Relaxed structures from a DFT study of these cases:
- Mg in place of one Si atom in the top plane of the Si-terminated PtSi(011) surface; axes b < a < c
- Mg in place of one Si atom 1.9 Å below the Si-terminated PtSi(011) surface; axes b < a < c
- Mg in place of one Si atom 3.1 Å below the Si-terminated PtSi(011) surface; axes b < a < c
- Mg in place of one Si atom 5.1 Å below the Si-terminated PtSi(011) surface; axes b < a < c

They can include metastable forms, forms that only their symmetry keeps from distorting, and reference structures, such as a clean host or a free molecule. Many lattices were held, and may come from another functional. Learned potentials proposed many of the starting structures, and made any amorphous part.

A slab (1 Mg, 32 Pt and 31 Si atoms), relaxed in rev-vdW-DF2 with the first 20 atoms held:
64
Lattice="8.9815 0 0 -1.863 8.7861 0 0 0 24.9" pbc="T T F"
Si 0.197 2.176 5.5
Si 5.962 3.749 5.5
Si 3.756 6.569 5.5
Si 0.54 8.143 5.5
Pt 2.426 1.629 6.359
Pt 6.959 1.682 6.359
Pt 5.985 6.022 6.359
Pt 1.537 6.075 6.359
Pt -0.69 4.241 6.709
Pt 3.758 4.189 6.709
Pt -1.664 8.582 6.709
Pt 2.869 8.634 6.709
Si 4.755 2.121 7.567
Si 1.539 3.695 7.567
Si -0.667 6.514 7.567
Si 5.098 8.088 7.567
Si 1.659 0.991 8.597
Si 7.425 2.565 8.597
Si 5.218 5.384 8.597
Si 2.002 6.958 8.597
Pt 3.856 0.468 9.519
Pt 8.394 0.516 9.508
Pt 2.975 4.906 9.51
Pt 7.42 4.862 9.507
Pt 5.196 3.041 9.798
Pt 0.728 3.07 9.798
Pt -0.236 7.438 9.802
Pt 4.283 7.467 9.798
Si 6.168 0.953 10.635
Si 2.972 2.558 10.64
Si 0.746 5.349 10.622
Si 6.527 6.951 10.643
Si -0.147 1.422 11.735
Si 6.622 4.239 11.732
Si 3.424 5.824 11.727
Si 1.198 8.634 11.739
Pt -0.135 3.707 12.596
Pt 4.39 3.759 12.607
Pt 3.418 8.092 12.62
Pt -1.026 8.161 12.645
Pt 2.156 1.921 12.828
Pt 6.621 1.881 12.819
Pt 1.204 6.282 12.798
Pt 5.725 6.3 12.837
Si 4.399 1.455 13.731
Si 2.116 4.18 13.725
Si -1 5.862 13.741
Si 5.681 8.559 13.735
Si 7.977 3.169 14.884
Si 4.761 4.762 14.909
Si 2.548 7.558 14.917
Si 1.182 0.332 14.978
Pt 5.667 2.631 15.594
Pt 1.269 2.685 15.635
Pt 0.31 6.999 15.589
Pt 4.8 7.104 15.605
Pt 3.455 0.865 15.835
Pt 7.916 0.911 15.764
Pt 2.529 5.227 15.814
Pt 7.022 5.207 15.789
Si 5.732 0.336 16.711
Si 0.252 4.767 16.719
Si 3.499 3.157 16.769
Mg 7.064 7.556 17.015

A slab (1 Mg, 32 Pt and 31 Si atoms), relaxed in rev-vdW-DF2 with the first 20 atoms held:
64
Lattice="8.9815 0 0 -1.863 8.7861 0 0 0 24.9" pbc="T T F"
Si 0.197 2.176 5.5
Si 5.962 3.749 5.5
Si 3.756 6.569 5.5
Si 0.54 8.143 5.5
Pt 2.426 1.629 6.359
Pt 6.959 1.682 6.359
Pt 5.985 6.022 6.359
Pt 1.537 6.075 6.359
Pt -0.69 4.241 6.709
Pt 3.758 4.189 6.709
Pt -1.664 8.582 6.709
Pt 2.869 8.634 6.709
Si 4.755 2.121 7.567
Si 1.539 3.695 7.567
Si -0.667 6.514 7.567
Si 5.098 8.088 7.567
Si 1.659 0.991 8.597
Si 7.425 2.565 8.597
Si 5.218 5.384 8.597
Si 2.002 6.958 8.597
Pt 3.864 0.477 9.542
Pt 8.391 0.523 9.526
Pt 2.975 4.916 9.522
Pt 7.417 4.857 9.548
Pt -0.216 7.433 9.729
Pt 0.722 3.08 9.806
Pt 5.198 3.052 9.789
Pt 4.275 7.476 9.803
Si 6.16 0.961 10.65
Si 2.98 2.574 10.616
Si 0.74 5.36 10.638
Si 6.507 6.927 10.625
Si -0.148 1.47 11.761
Si 6.625 4.25 11.776
Si 3.411 5.845 11.751
Si 1.179 8.669 11.766
Pt -1.098 8.103 12.383
Pt 4.393 3.79 12.643
Pt -0.142 3.737 12.662
Pt 3.397 8.11 12.676
Pt 6.597 1.893 12.822
Pt 2.164 1.995 12.797
Pt 1.185 6.305 12.82
Pt 5.695 6.303 12.868
Si 5.707 8.589 13.729
Si 4.367 1.479 13.783
Si 2.111 4.213 13.793
Si -0.997 5.946 13.784
Mg 1.275 0.321 14.736
Si 4.803 4.763 14.923
Si 8.022 3.127 14.954
Si 2.529 7.565 14.991
Pt 5.731 2.654 15.628
Pt 1.302 2.749 15.69
Pt 4.839 7.085 15.659
Pt 0.321 6.923 15.787
Pt 7.915 0.838 15.851
Pt 3.543 0.869 15.92
Pt 7.044 5.237 15.851
Pt 2.608 5.258 15.877
Si 7.101 7.579 16.659
Si 5.735 0.343 16.797
Si 3.535 3.155 16.788
Si 0.325 4.689 16.797

A slab (1 Mg, 32 Pt and 31 Si atoms), relaxed in rev-vdW-DF2 with the first 20 atoms held:
64
Lattice="8.9815 0 0 -1.863 8.7861 0 0 0 24.9" pbc="T T F"
Si 0.197 2.176 5.5
Si 5.962 3.749 5.5
Si 3.756 6.569 5.5
Si 0.54 8.143 5.5
Pt 2.426 1.629 6.359
Pt 6.959 1.682 6.359
Pt 5.985 6.022 6.359
Pt 1.537 6.075 6.359
Pt -0.69 4.241 6.709
Pt 3.758 4.189 6.709
Pt -1.664 8.582 6.709
Pt 2.869 8.634 6.709
Si 4.755 2.121 7.567
Si 1.539 3.695 7.567
Si -0.667 6.514 7.567
Si 5.098 8.088 7.567
Si 1.659 0.991 8.597
Si 7.425 2.565 8.597
Si 5.218 5.384 8.597
Si 2.002 6.958 8.597
Pt 3.864 0.47 9.491
Pt 8.387 0.517 9.509
Pt 2.974 4.911 9.51
Pt 7.425 4.863 9.511
Pt 5.207 3.041 9.796
Pt 0.732 3.073 9.797
Pt -0.221 7.439 9.808
Pt 4.286 7.472 9.788
Si 2.997 2.562 10.628
Si 0.749 5.352 10.642
Si 6.533 6.951 10.635
Si 6.127 0.941 10.69
Si -0.174 1.418 11.722
Si 6.618 4.243 11.735
Si 3.415 5.84 11.723
Si 1.215 8.675 11.757
Pt -0.157 3.756 12.611
Pt 4.392 3.8 12.567
Pt -1.013 8.14 12.629
Pt 3.426 8.079 12.6
Pt 2.033 1.94 12.7
Pt 6.686 1.897 12.828
Pt 1.218 6.267 12.829
Pt 5.736 6.324 12.821
Si 2.155 4.144 13.691
Si -1.009 5.849 13.731
Si 5.653 8.573 13.726
Mg 4.324 1.476 13.869
Si 1.261 0.323 14.919
Si 7.974 3.097 14.918
Si 4.812 4.642 14.894
Si 2.567 7.544 14.931
Pt 1.314 2.635 15.578
Pt 0.304 6.962 15.627
Pt 4.848 7.009 15.624
Pt 7.963 0.797 15.821
Pt 5.75 2.58 15.834
Pt 2.55 5.202 15.788
Pt 7.043 5.209 15.817
Pt 3.442 0.761 16.101
Si 0.314 4.679 16.738
Si 5.74 0.25 16.764
Si 3.503 3.127 16.757
Si 7.083 7.507 16.762

A slab (1 Mg, 32 Pt and 31 Si atoms), relaxed in rev-vdW-DF2 with the first 20 atoms held:
64
Lattice="8.9815 0 0 -1.863 8.7861 0 0 0 24.9" pbc="T T F"
Si 0.197 2.176 5.5
Si 5.962 3.749 5.5
Si 3.756 6.569 5.5
Si 0.54 8.143 5.5
Pt 2.426 1.629 6.359
Pt 6.959 1.682 6.359
Pt 5.985 6.022 6.359
Pt 1.537 6.075 6.359
Pt -0.69 4.241 6.709
Pt 3.758 4.189 6.709
Pt -1.664 8.582 6.709
Pt 2.869 8.634 6.709
Si 4.755 2.121 7.567
Si 1.539 3.695 7.567
Si -0.667 6.514 7.567
Si 5.098 8.088 7.567
Si 1.659 0.991 8.597
Si 7.425 2.565 8.597
Si 5.218 5.384 8.597
Si 2.002 6.958 8.597
Pt 3.893 0.53 9.341
Pt 8.39 0.524 9.521
Pt 2.971 4.912 9.538
Pt 7.415 4.854 9.516
Pt 0.742 3.095 9.797
Pt 5.201 3.056 9.816
Pt -0.26 7.426 9.758
Pt 4.276 7.467 9.814
Si 6.141 0.939 10.65
Si 2.973 2.499 10.654
Si 0.742 5.384 10.668
Si 6.529 6.941 10.663
Si -0.097 1.397 11.743
Si 6.628 4.193 11.732
Mg 1.302 8.567 11.665
Si 3.413 5.824 11.771
Pt -0.143 3.667 12.625
Pt 4.392 3.734 12.627
Pt -1.075 8.115 12.655
Pt 6.638 1.86 12.83
Pt 5.754 6.218 12.85
Pt 3.555 8.03 12.779
Pt 2.153 1.908 12.878
Pt 1.224 6.202 12.892
Si 4.407 1.383 13.716
Si -0.994 5.808 13.741
Si 2.137 4.128 13.757
Si 5.745 8.546 13.751
Si 1.243 0.319 14.904
Si 7.988 3.117 14.923
Si 4.777 4.7 14.921
Si 2.536 7.5 14.944
Pt 5.71 2.568 15.617
Pt 0.277 6.963 15.648
Pt 4.844 7.047 15.62
Pt 1.28 2.644 15.663
Pt 7.965 0.815 15.839
Pt 2.528 5.195 15.84
Pt 7.028 5.212 15.83
Pt 3.476 0.823 15.85
Si 5.724 0.29 16.77
Si 3.519 3.118 16.791
Si 0.282 4.682 16.795
Si 7.07 7.516 16.796
